Relaxed surfaces of SrPbTeO6 (P312)

Miller indices refer to the conventional cell with roughly a = 5.4 Å, c = 5.3 Å. A slab's termination, or an adsorbate's site, needn't be the most stable one. Unless it was free, the lattice is the bulk crystal's, which may come from another functional.

A (0001) slab (36 O, 6 Pb, 6 Sr and 6 Te atoms), relaxed in r2SCAN+rVV10:
54
Lattice="5.4498 0 0 0 9.4394 0 0 0 31.1827" pbc="T T F"
Sr 0.124 9.167 8.226
O 1.966 2.807 9.114
O 1.346 6.777 9.123
O 2.186 0.124 9.198
O 4.449 1.579 9.198
O 4.762 4.87 9.196
O 4.32 7.539 9.258
Pb 0.145 3.196 10.173
Te 2.837 1.583 10.302
Te 5.364 6.287 10.323
Pb 2.62 7.819 10.513
O 1.242 1.741 11.404
O 3.785 2.855 11.39
O 0.815 4.942 11.366
O 3.444 0.139 11.467
O 3.814 6.312 11.497
O 0.701 7.7 11.468
Sr 0.006 0.168 12.976
Sr 2.738 4.568 12.952
O 1.646 6.357 14.438
O 4.654 7.662 14.448
O 2.02 0.157 14.484
O 4.238 1.741 14.508
O 1.749 2.85 14.507
O 4.756 4.877 14.471
Te 0.055 6.3 15.54
Pb 2.782 7.874 15.517
Te 2.67 1.58 15.643
Pb 5.393 3.154 15.666
O 3.419 0.158 16.711
O 1.079 1.638 16.744
O 3.52 2.942 16.734
O 0.705 4.877 16.698
O 3.937 6.461 16.675
O 0.976 7.57 16.676
Sr 2.719 4.888 18.206
Sr 5.436 9.287 18.23
O 4.361 1.592 19.685
O 2.024 2.981 19.714
O 4.731 4.859 19.716
O 1.91 0.222 19.817
O 1.483 6.46 19.778
O 4.39 7.575 19.792
Pb 0.105 3.1 20.67
Te 2.81 1.567 20.86
Te 5.338 6.302 20.881
Pb 2.58 7.915 21.01
O 3.855 2.819 21.924
O 3.413 0.15 21.986
O 0.539 4.844 21.984
O 3.726 6.299 21.985
O 1.379 2.057 22.06
O 0.759 7.526 22.069
Sr 2.601 4.448 22.957

A (2-1-12) slab (36 O, 6 Pb, 6 Sr and 6 Te atoms), relaxed in r2SCAN+rVV10:
54
Lattice="7.5748 0 0 0 9.4394 0 0 0 27.4395" pbc="T T F"
O 7.104 9.287 7.815
O 1.651 7.692 8.618
O 1.887 1.952 8.677
Pb 7.537 1.638 9.003
Sr 3.455 0.076 9.061
O 5.572 7.724 9.2
Te 7.511 8.012 9.173
O 5.413 1.789 9.407
O 4.974 4.533 9.564
O 7.542 6.481 10.354
O 7.315 3.212 10.51
O 0.131 9.364 10.454
Te 5.416 3.148 10.818
Sr 1.718 4.661 10.841
Pb 5.394 6.248 10.761
O 3.511 2.907 11.126
O 3.304 6.55 11.335
O 3.265 9.273 11.496
O 5.629 4.57 12.117
O 5.624 1.846 12.252
O 5.416 7.697 12.412
Pb 3.538 1.549 12.798
Te 3.52 7.834 12.766
Sr 7.236 0 12.885
O 1.606 7.784 13.098
O 1.429 1.789 13.274
O 1.243 4.534 13.367
O 3.837 9.253 14.073
O 3.651 6.508 14.165
O 3.474 3.065 14.341
Sr 5.419 4.72 14.554
Pb 1.542 6.268 14.641
Te 1.56 3.114 14.674
O 7.239 2.978 15.028
O 7.031 6.565 15.187
O 7.026 9.29 15.323
O 1.815 4.553 15.943
O 1.776 1.83 16.105
O 1.569 7.627 16.314
Te 7.239 7.868 16.622
Sr 3.362 9.381 16.598
Pb 7.261 1.528 16.678
O 5.34 7.932 16.929
O 4.949 4.644 16.985
O 5.113 1.762 17.086
O 0.106 9.253 17.875
O 7.241 6.509 18.032
O 7.083 3.004 18.24
Te 5.144 3.292 18.267
Sr 1.625 4.795 18.378
Pb 5.118 6.358 18.437
O 3.429 2.972 18.821
O 3.193 6.672 18.763
O 5.551 4.567 19.625

A (0001) slab (48 O, 8 Pb, 8 Sr and 8 Te atoms), relaxed in r2SCAN+rVV10 with the first 22 atoms held:
72
Lattice="5.4498 0 0 0 9.4394 0 0 0 36.4435" pbc="T T F"
Te 2.725 1.573 15.591
Pb 0 3.146 15.591
Te 0 6.293 15.591
Pb 2.725 7.866 15.591
O 3.426 0.15 16.705
O 1.142 1.678 16.705
O 3.607 2.892 16.705
O 0.701 4.87 16.705
O 3.867 6.397 16.705
O 0.882 7.612 16.705
Sr 0 0 18.222
Sr 2.725 4.72 18.222
O 2.024 0.15 19.738
O 4.308 1.678 19.738
O 1.843 2.892 19.738
O 4.749 4.87 19.738
O 1.583 6.397 19.738
O 4.568 7.612 19.738
Te 2.725 1.573 20.852
Pb 0 3.146 20.852
Te 0 6.293 20.852
Pb 2.725 7.866 20.852
Sr 0.105 9.233 8.201
O 1.901 2.78 9.105
O 1.38 6.735 9.098
O 2.179 0.115 9.173
O 4.403 1.602 9.19
O 4.76 4.867 9.179
O 4.362 7.555 9.227
Pb 0.101 3.187 10.193
Te 2.795 1.581 10.299
Te 5.386 6.28 10.289
Pb 2.641 7.818 10.46
O 3.439 0.14 11.445
O 1.19 1.69 11.39
O 3.715 2.88 11.38
O 0.801 4.926 11.359
O 0.736 7.669 11.444
O 3.835 6.332 11.466
Sr 2.732 4.651 12.946
Sr 0.001 0.067 12.97
O 2.031 0.151 14.475
O 4.298 1.696 14.471
O 1.831 2.875 14.47
O 4.749 4.868 14.476
O 1.589 6.386 14.479
O 4.576 7.625 14.484
O 3.426 0.148 21.968
O 1.136 1.666 21.964
O 3.599 2.905 21.96
O 0.694 4.871 21.968
O 3.877 6.416 21.973
O 0.894 7.594 21.974
Sr 2.724 4.787 23.473
Sr 5.442 9.371 23.498
O 4.34 1.612 24.978
O 1.988 2.949 24.999
O 4.736 4.859 24.999
O 1.924 0.206 25.085
O 1.535 6.409 25.053
O 4.46 7.599 25.063
Pb 0.084 3.098 25.983
Te 5.38 6.3 26.145
Te 2.789 1.561 26.155
Pb 2.624 7.907 26.25
O 3.812 2.835 27.217
O 3.415 0.147 27.265
O 1.345 2.015 27.346
O 0.546 4.834 27.271
O 3.772 6.322 27.254
O 0.824 7.499 27.338
Sr 2.62 4.513 28.242
